Relaxed structures from a DFT study of a free-standing 1.83 nm diameter [110] nanowire of RhAl (Pm-3m); 84 atoms per repeat

They can include metastable forms, forms that only their symmetry keeps from distorting, and reference structures, such as a clean host or a free molecule. Many lattices were held, and may come from another functional.

A wire (42 Al and 42 Rh atoms), relaxed in PBEsol:
84
Lattice="4.2107 0 0 0 29 0 0 -14.5 25.1147" pbc="T F F"
Al 2.105 6.14 4.534
Al 0 8.36 4.534
Al 0 3.909 4.619
Al 2.105 10.591 4.619
Rh 0 6.216 5.824
Rh 2.105 8.284 5.824
Rh 2.105 4.104 5.85
Rh 0 10.396 5.85
Rh 0 1.982 6.101
Rh 2.105 12.518 6.101
Al 2.105 1.93 7.342
Al 0 12.57 7.342
Al 0 4.059 7.405
Al 2.105 6.166 7.361
Al 0 8.334 7.361
Al 2.105 10.441 7.405
Al 0 -0.054 7.666
Al 2.105 14.554 7.666
Rh 0 6.219 8.817
Rh 2.105 8.281 8.817
Rh 0 2.071 8.948
Rh 2.105 4.124 8.853
Rh 0 10.375 8.853
Rh 2.105 12.429 8.948
Rh 2.105 0.024 8.971
Rh 0 14.476 8.971
Al 2.105 6.2 10.313
Al 0 8.3 10.313
Al 2.105 2.021 10.379
Al 0 4.128 10.35
Al 2.105 10.372 10.35
Al 0 12.479 10.379
Al 0 -0.261 10.455
Al 2.105 14.761 10.455
Rh 2.105 0.014 11.834
Rh 0 2.071 11.821
Rh 2.105 4.153 11.811
Rh 0 6.223 11.793
Rh 2.105 8.277 11.793
Rh 0 10.347 11.811
Rh 2.105 12.429 11.821
Rh 0 14.486 11.834
Al 0 -0.189 13.282
Al 2.105 2.01 13.279
Al 0 4.113 13.285
Al 2.105 6.207 13.289
Al 0 8.293 13.289
Al 2.105 10.387 13.285
Al 0 12.49 13.279
Al 2.105 14.689 13.282
Rh 2.105 0.021 14.72
Rh 0 2.06 14.733
Rh 2.105 4.137 14.747
Rh 0 6.211 14.749
Rh 2.105 8.289 14.749
Rh 0 10.363 14.747
Rh 2.105 12.44 14.733
Rh 0 14.479 14.72
Al 2.105 2.03 16.216
Al 0 12.47 16.216
Al 0 -0.106 16.256
Al 0 4.099 16.254
Al 2.105 6.212 16.254
Al 0 8.288 16.254
Al 2.105 10.401 16.254
Al 2.105 14.606 16.256
Rh 2.105 0.1 17.595
Rh 0 14.401 17.595
Rh 0 2.076 17.717
Rh 2.105 4.146 17.667
Rh 0 6.21 17.683
Rh 2.105 8.29 17.683
Rh 0 10.354 17.667
Rh 2.105 12.424 17.717
Al 2.105 2.014 19.124
Al 0 12.486 19.124
Al 0 4.065 19.238
Al 2.105 10.435 19.238
Al 2.105 6.221 19.265
Al 0 8.279 19.264
Rh 2.105 4.081 20.473
Rh 0 6.17 20.538
Rh 2.105 8.33 20.538
Rh 0 10.419 20.473

A wire (42 Al and 42 Rh atoms), relaxed in r2SCAN:
84
Lattice="4.2107 0 0 0 29 0 0 -14.5 25.1147" pbc="T F F"
Al 2.105 6.142 4.536
Al 0 8.358 4.536
Al 0 3.896 4.614
Al 2.105 10.604 4.614
Rh 2.105 4.096 5.824
Rh 0 6.212 5.81
Rh 2.105 8.288 5.81
Rh 0 10.404 5.824
Rh 0 1.954 6.081
Rh 2.105 12.546 6.081
Al 2.105 1.917 7.334
Al 0 12.582 7.334
Al 0 4.04 7.391
Al 2.105 6.158 7.353
Al 0 8.342 7.353
Al 2.105 10.46 7.391
Al 0 -0.071 7.669
Al 2.105 14.572 7.669
Rh 2.105 4.114 8.843
Rh 0 6.214 8.804
Rh 2.105 8.286 8.804
Rh 0 10.386 8.843
Rh 0 2.059 8.939
Rh 2.105 12.441 8.939
Rh 2.105 0.001 8.956
Rh 0 14.499 8.956
Al 0 4.119 10.343
Al 2.105 6.195 10.305
Al 0 8.304 10.305
Al 2.105 10.381 10.343
Al 2.105 1.998 10.374
Al 0 12.502 10.374
Al 0 -0.279 10.451
Al 2.105 14.779 10.451
Rh 2.105 -0.008 11.832
Rh 0 2.059 11.819
Rh 2.105 4.142 11.807
Rh 0 6.22 11.787
Rh 2.105 8.28 11.787
Rh 0 10.358 11.807
Rh 2.105 12.441 11.82
Rh 0 14.508 11.832
Al 0 -0.193 13.282
Al 2.105 1.989 13.282
Al 0 4.104 13.284
Al 2.105 6.202 13.286
Al 0 8.298 13.286
Al 2.105 10.396 13.284
Al 0 12.511 13.282
Al 2.105 14.693 13.282
Rh 2.105 -0.004 14.73
Rh 0 2.046 14.74
Rh 0 6.208 14.748
Rh 2.105 8.292 14.748
Rh 2.105 12.454 14.74
Rh 0 14.504 14.73
Rh 2.105 4.125 14.752
Rh 0 10.375 14.752
Al 2.105 2.006 16.229
Al 0 12.494 16.23
Al 0 -0.107 16.272
Al 0 4.092 16.26
Al 2.105 6.209 16.257
Al 0 8.291 16.257
Al 2.105 10.408 16.261
Al 2.105 14.607 16.272
Rh 2.105 0.069 17.623
Rh 0 14.431 17.623
Rh 0 2.069 17.733
Rh 2.105 4.14 17.676
Rh 0 6.21 17.692
Rh 2.105 8.29 17.692
Rh 0 10.36 17.676
Rh 2.105 12.431 17.733
Al 2.105 2.005 19.125
Al 0 12.495 19.125
Al 0 4.071 19.246
Al 2.105 10.429 19.246
Al 2.105 6.207 19.276
Al 0 8.293 19.276
Rh 2.105 4.047 20.49
Rh 0 10.453 20.49
Rh 0 6.175 20.553
Rh 2.105 8.324 20.553
